Relaxed structures from a DFT study of one K atom on free-standing monolayer 1H-MoSe2 with O in place of one Se of the upper face

They can include metastable forms and reference structures, such as a clean host or a free molecule. Learned potentials proposed many of the starting structures, and made any amorphous part.

A slab (KMo27OSe53, net moment 1 μB), relaxed in r2SCAN+rVV10:
82
Lattice="14.8664 8.5831 0 -14.8664 8.5831 0 0 0 17" pbc="T T F"
Se -0.004 0.024 5.855
Se -4.965 2.889 6.125
Se -1.667 2.883 6.074
Se 1.665 2.885 6.079
Se 4.963 2.891 6.122
Se -9.907 5.742 6.112
Se -6.609 5.747 6.138
Se -3.309 5.742 6.133
Se 3.308 5.742 6.131
Se 6.607 5.748 6.137
Se 9.901 5.739 6.111
Se -0.001 5.755 6.112
Se -11.559 8.618 6.08
Se -8.262 8.612 6.133
Se -4.957 8.605 6.144
Se -1.655 8.603 6.137
Se 1.655 8.605 6.137
Se 4.954 8.607 6.144
Se 8.258 8.611 6.132
Se 11.554 8.619 6.073
Se -6.606 11.463 6.137
Se -3.3 11.464 6.13
Se -0.003 11.456 6.122
Se 3.297 11.466 6.133
Se 6.604 11.467 6.138
Se -1.647 14.315 6.078
Se 1.643 14.317 6.078
Mo -1.563 0.924 7.65
Mo 1.553 0.921 7.654
Mo -0.006 3.818 7.734
Mo -11.584 6.709 7.735
Mo 11.576 6.712 7.733
Mo -0.002 15.392 7.653
Mo -6.609 3.838 7.791
Mo -3.296 3.817 7.772
Mo 3.302 3.821 7.772
Mo 6.608 3.837 7.79
Mo -8.272 6.701 7.785
Mo -4.956 6.694 7.796
Mo -1.651 6.687 7.784
Mo 1.652 6.689 7.784
Mo 4.952 6.695 7.796
Mo 8.268 6.703 7.784
Mo -9.931 9.57 7.773
Mo -6.613 9.56 7.796
Mo -3.302 9.563 7.796
Mo 0 9.558 7.79
Mo 3.3 9.563 7.796
Mo 6.611 9.561 7.796
Mo 9.932 9.562 7.772
Mo -4.947 12.424 7.783
Mo -1.64 12.431 7.771
Mo 1.632 12.433 7.773
Mo 4.946 12.43 7.785
O -0.006 0.024 8.672
Se -1.609 2.794 9.38
Se 1.609 2.799 9.376
Se -4.945 2.877 9.434
Se 4.944 2.881 9.437
Se -6.618 5.747 9.446
Se -3.295 5.721 9.438
Se -0.001 5.707 9.421
Se 3.295 5.721 9.44
Se 6.617 5.748 9.445
Se -9.948 5.765 9.423
Se 9.942 5.763 9.42
Se -11.662 8.614 9.378
Se -8.286 8.611 9.439
Se -1.65 8.595 9.445
Se 1.649 8.597 9.445
Se 8.284 8.609 9.438
Se 11.661 8.612 9.379
Se -6.601 11.472 9.445
Se -3.288 11.486 9.439
Se -0.004 11.479 9.436
Se 3.285 11.487 9.438
Se 6.6 11.475 9.446
Se -1.6 14.407 9.375
Se 1.595 14.409 9.379
Se -4.957 8.606 9.45
Se 4.954 8.607 9.45
K 0.031 0.023 11.145

A slab (KMo27OSe53, net moment 1 μB), relaxed in r2SCAN+rVV10:
82
Lattice="14.8664 8.5831 0 -14.8664 8.5831 0 0 0 17" pbc="T T F"
K 1.883 1.088 5.507
Se 14.841 8.569 7.887
Se -1.67 2.86 8.115
Se 1.667 2.88 8.14
Se -11.541 8.588 8.141
Se 11.554 8.599 8.115
Se -1.643 14.29 8.117
Se 1.642 14.292 8.116
Se -4.965 2.869 8.162
Se 4.978 2.875 8.155
Se -9.9 5.716 8.156
Se -6.602 5.727 8.181
Se -3.304 5.726 8.174
Se 0 5.737 8.156
Se 3.315 5.733 8.17
Se 6.615 5.735 8.177
Se 9.909 5.721 8.152
Se -8.245 8.588 8.171
Se -4.947 8.585 8.185
Se -1.649 8.585 8.18
Se 1.659 8.586 8.181
Se 4.961 8.59 8.185
Se 8.261 8.59 8.171
Se -6.593 11.444 8.177
Se -3.296 11.443 8.17
Se 0.001 11.433 8.162
Se 3.306 11.443 8.174
Se 6.61 11.446 8.18
Mo -1.563 0.902 9.697
Mo 1.535 0.887 9.696
Mo -0.001 15.364 9.699
Mo -6.603 3.818 9.832
Mo -3.294 3.796 9.808
Mo -0.015 3.798 9.777
Mo 3.325 3.811 9.808
Mo 6.617 3.82 9.825
Mo -8.266 6.682 9.826
Mo -4.949 6.675 9.837
Mo -1.645 6.67 9.827
Mo 1.655 6.668 9.826
Mo 4.958 6.679 9.835
Mo 8.276 6.685 9.823
Mo 11.587 6.691 9.773
Mo -6.603 9.538 9.835
Mo -3.295 9.545 9.837
Mo 0.004 9.539 9.832
Mo 3.306 9.544 9.837
Mo 6.618 9.541 9.838
Mo 9.933 9.542 9.808
Mo -9.904 9.558 9.809
Mo -4.94 12.408 9.823
Mo -1.637 12.414 9.808
Mo 1.639 12.415 9.808
Mo 4.953 12.408 9.827
Mo 3.281 15.256 9.777
O 14.856 8.579 10.696
Se -1.612 2.766 11.42
Se 1.619 2.772 11.404
Se -11.658 8.601 11.404
Se 11.665 8.597 11.418
Se -1.59 14.387 11.417
Se 1.589 14.387 11.421
Se -4.937 2.853 11.475
Se 4.953 2.861 11.476
Se -9.947 5.745 11.466
Se -6.612 5.726 11.487
Se -3.289 5.697 11.48
Se 0.002 5.681 11.465
Se 3.301 5.702 11.482
Se 6.624 5.729 11.483
Se 9.953 5.747 11.462
Se -8.278 8.592 11.482
Se -4.949 8.586 11.493
Se -1.644 8.578 11.489
Se 1.653 8.578 11.487
Se 4.96 8.588 11.493
Se 8.293 8.59 11.481
Se -6.593 11.455 11.483
Se -3.281 11.471 11.481
Se 0.001 11.464 11.475
Se 3.289 11.47 11.48
Se 6.606 11.455 11.489

A slab (KMo27OSe53, net moment 1 μB), relaxed in r2SCAN+rVV10:
82
Lattice="14.8664 8.5831 0 -14.8664 8.5831 0 0 0 17" pbc="T T F"
K -3.307 15.253 5.551
Se 0.013 0.012 7.848
Se -4.964 2.875 8.124
Se -1.653 2.864 8.076
Se 1.671 2.864 8.078
Se 4.965 2.868 8.12
Se -9.904 5.724 8.115
Se -6.607 5.726 8.139
Se -3.302 5.719 8.133
Se 0.005 5.732 8.114
Se 3.306 5.723 8.13
Se 6.6 5.727 8.137
Se 9.888 5.708 8.123
Se -11.555 8.6 8.079
Se -8.26 8.585 8.132
Se -4.956 8.577 8.143
Se -1.649 8.577 8.138
Se 1.658 8.583 8.138
Se 4.951 8.588 8.144
Se 8.253 8.593 8.126
Se 11.569 8.626 8.091
Se -6.609 11.433 8.137
Se -3.298 11.433 8.125
Se 0.007 11.429 8.12
Se 3.301 11.448 8.133
Se 6.604 11.451 8.138
Se -1.614 14.289 8.094
Se 1.65 14.306 8.083
Mo -1.531 0.908 9.659
Mo 1.558 0.902 9.659
Mo 0.004 3.795 9.736
Mo -11.58 6.694 9.738
Mo 11.584 6.693 9.726
Mo 0.015 15.398 9.663
Mo -6.606 3.819 9.79
Mo -3.286 3.793 9.769
Mo 3.302 3.8 9.768
Mo 6.609 3.816 9.788
Mo -8.269 6.68 9.786
Mo -4.951 6.668 9.796
Mo -1.645 6.663 9.785
Mo 1.653 6.668 9.785
Mo 4.951 6.674 9.795
Mo 8.259 6.689 9.78
Mo -9.928 9.545 9.77
Mo -6.613 9.534 9.794
Mo -3.3 9.538 9.791
Mo 0.005 9.537 9.789
Mo 3.3 9.545 9.795
Mo 6.611 9.542 9.792
Mo 9.923 9.545 9.767
Mo -4.945 12.388 9.78
Mo -1.637 12.397 9.766
Mo 1.636 12.416 9.77
Mo 4.947 12.412 9.786
O 0.011 0.013 10.675
Se -1.6 2.77 11.383
Se 1.618 2.773 11.378
Se -4.938 2.854 11.433
Se 4.942 2.856 11.435
Se -9.948 5.748 11.427
Se -6.614 5.724 11.448
Se -3.288 5.694 11.439
Se 0.004 5.682 11.425
Se 3.295 5.697 11.441
Se 6.616 5.727 11.444
Se 9.948 5.743 11.408
Se -11.66 8.6 11.38
Se -8.287 8.588 11.441
Se -4.954 8.581 11.449
Se -1.647 8.573 11.443
Se 1.652 8.577 11.447
Se 4.955 8.588 11.449
Se 8.284 8.591 11.438
Se 11.67 8.598 11.368
Se -6.6 11.448 11.443
Se -3.284 11.461 11.438
Se 0 11.462 11.435
Se 3.285 11.471 11.44
Se 6.602 11.455 11.445
Se -1.588 14.387 11.365
Se 1.595 14.394 11.381

A slab (KMo27OSe53, net moment 1 μB), relaxed in r2SCAN+rVV10:
82
Lattice="14.8664 8.5831 0 -14.8664 8.5831 0 0 0 17" pbc="T T F"
K 0.015 2.237 5.508
Se -0.005 17.143 7.888
Se -1.688 2.853 8.136
Se 1.686 2.856 8.143
Se -11.561 8.589 8.123
Se 11.555 8.587 8.115
Se -1.646 14.281 8.116
Se 1.642 14.285 8.117
Se -6.614 5.722 8.18
Se -3.315 5.723 8.171
Se 0 5.729 8.15
Se 3.316 5.725 8.169
Se 6.612 5.724 8.179
Se -8.261 8.583 8.174
Se -4.96 8.581 8.185
Se -1.657 8.578 8.176
Se 1.657 8.581 8.177
Se 4.958 8.584 8.185
Se 8.259 8.583 8.173
Se -9.891 11.449 8.161
Se -6.603 11.437 8.179
Se -3.304 11.435 8.169
Se -0.002 11.426 8.158
Se 3.3 11.438 8.171
Se 6.601 11.441 8.18
Se 9.891 11.446 8.165
Se -4.963 14.295 8.153
Se 4.957 14.298 8.155
Mo -13.322 9.46 9.703
Mo 13.308 9.463 9.698
Mo -0.003 15.357 9.697
Mo -3.31 3.799 9.811
Mo -0.007 3.793 9.775
Mo 3.319 3.805 9.81
Mo -8.276 6.675 9.827
Mo -4.959 6.669 9.836
Mo -1.653 6.661 9.821
Mo 1.656 6.662 9.82
Mo 4.956 6.671 9.836
Mo 8.273 6.677 9.825
Mo -9.93 9.544 9.811
Mo -6.614 9.534 9.837
Mo -3.303 9.537 9.835
Mo -0.001 9.531 9.827
Mo 3.301 9.539 9.835
Mo 6.613 9.536 9.837
Mo 9.934 9.533 9.809
Mo -8.254 12.395 9.831
Mo -4.946 12.398 9.824
Mo -1.641 12.402 9.805
Mo 1.633 12.405 9.807
Mo 4.944 12.403 9.826
Mo 8.254 12.395 9.832
Mo -3.285 15.265 9.773
Mo 3.276 15.264 9.775
O -0.008 17.15 10.7
Se -1.615 2.76 11.412
Se 1.617 2.766 11.408
Se -11.668 8.589 11.418
Se 11.666 8.585 11.419
Se -1.593 14.375 11.414
Se 1.586 14.379 11.418
Se -6.621 5.721 11.487
Se -3.296 5.696 11.48
Se 0 5.677 11.458
Se 3.298 5.698 11.482
Se 6.62 5.723 11.486
Se -8.29 8.585 11.481
Se -4.958 8.58 11.492
Se -1.65 8.569 11.483
Se 1.649 8.571 11.482
Se 4.956 8.583 11.491
Se 8.29 8.583 11.48
Se -9.921 11.436 11.479
Se -6.599 11.447 11.487
Se 6.598 11.449 11.488
Se 9.921 11.431 11.476
Se -3.285 11.461 11.479
Se -0.004 11.454 11.473
Se 3.282 11.463 11.479
Se -4.917 14.321 11.463
Se 4.911 14.324 11.465
